Relaxed structures from a DFT study of the aqueous cleavage of the Si-F bond of Si(SiH3)3-F (a cluster model of silicon after a halogen's etch) by water (helped by NH4⁺); 3 further explicit waters

They can include metastable forms and fragments. Learned potentials proposed many of the starting structures.

The reactants' complex (1 F, 21 H, 1 N, 4 O and 4 Si atoms, charge +1, singlet), relaxed in B3LYP-D4 in a continuum of water:
31
pbc="F F F"
Si 0.711 -1.382 3.169
Si 0.966 0.779 2.271
Si 3.061 1.171 1.269
Si -0.86 1.5 0.968
F 0.939 1.796 3.597
O -2.986 -0.798 -1.601
N -1.286 0.932 -3.12
O 1.335 0.394 -2.339
O 1.049 -0.929 0.057
O -1.144 -2.437 -0.326
H 0.626 -1.304 4.654
H 1.865 -2.249 2.816
H -0.533 -2.024 2.669
H 3.882 2.046 2.149
H 3.799 -0.101 1.055
H 2.904 1.85 -0.045
H -1.854 0.414 0.779
H -0.422 1.979 -0.367
H -1.534 2.628 1.668
H -3.472 -0.292 -0.93
H -3.67 -1.254 -2.117
H -0.288 0.752 -2.836
H -1.524 1.911 -2.925
H -1.399 0.757 -4.124
H -1.927 0.309 -2.583
H 1.26 -0.068 -1.468
H 1.821 1.21 -2.145
H 0.239 -1.493 -0.083
H 1.784 -1.56 0.096
H -1.838 -1.888 -0.76
H -1.502 -2.649 0.55

The products' complex (1 F, 21 H, 1 N, 4 O and 4 Si atoms, charge +1, singlet), relaxed in B3LYP-D4 in a continuum of water:
31
pbc="F F F"
Si 2.275 -0.925 2.664
Si 1.649 -0.425 0.451
Si 2.407 -2.103 -1.015
Si 2.472 1.681 -0.185
F -2.641 -1.895 -1.9
O -1.375 0.141 -2.031
N -1.615 1.903 1.125
O -0.03 -0.303 0.342
O -1.564 -2.439 0.584
O -2.92 2.324 -1.39
H 3.756 -1.016 2.762
H 1.689 -2.224 3.092
H 1.799 0.133 3.595
H 3.889 -2.205 -0.946
H 1.821 -3.419 -0.646
H 2.012 -1.789 -2.415
H 3.954 1.691 -0.071
H 2.095 1.99 -1.59
H 1.914 2.741 0.698
H -2 -2.412 -0.295
H -0.8 0.079 -1.231
H -2.268 1.669 1.881
H -2.146 2.15 0.264
H -1.002 1.082 0.918
H -1.037 2.7 1.416
H -1.951 0.928 -1.873
H -2.121 -1.002 -1.986
H -0.574 -1.133 0.5
H -1.059 -3.266 0.593
H -3.882 2.198 -1.435
H -2.748 3.147 -1.877

An intermediate (1 F, 21 H, 1 N, 4 O and 4 Si atoms, charge +1, singlet), relaxed in B3LYP-D4 in a continuum of water:
31
pbc="F F F"
Si 0.502 0.766 1.54
Si 0.586 -1.122 0.159
Si 1.741 -3.002 0.946
Si -1.228 -1.51 -1.276
F -0.788 -1.794 1.556
O -1.177 2.276 -1.853
N -3.156 -0.891 2.184
O 2.781 3.483 -1.007
O 1.799 -0.472 -1.009
O 1.337 1.67 -2.185
H 1.421 1.865 1.128
H -0.878 1.33 1.553
H 0.844 0.405 2.943
H 2.056 -2.859 2.394
H 3.033 -3.232 0.235
H 0.925 -4.237 0.787
H -2.415 -0.714 -0.854
H -1.634 -2.943 -1.248
H -0.945 -1.159 -2.698
H -1.76 1.838 -2.494
H -1.534 2.031 -0.984
H -3.881 -1.54 1.859
H -3.3 0.02 1.734
H -2.19 -1.267 1.937
H -3.242 -0.777 3.201
H 2.645 4.382 -1.349
H 2.526 3.529 -0.07
H 1.882 2.398 -1.734
H 2.151 -1.109 -1.651
H 0.356 1.888 -2.051
H 1.543 0.748 -1.694
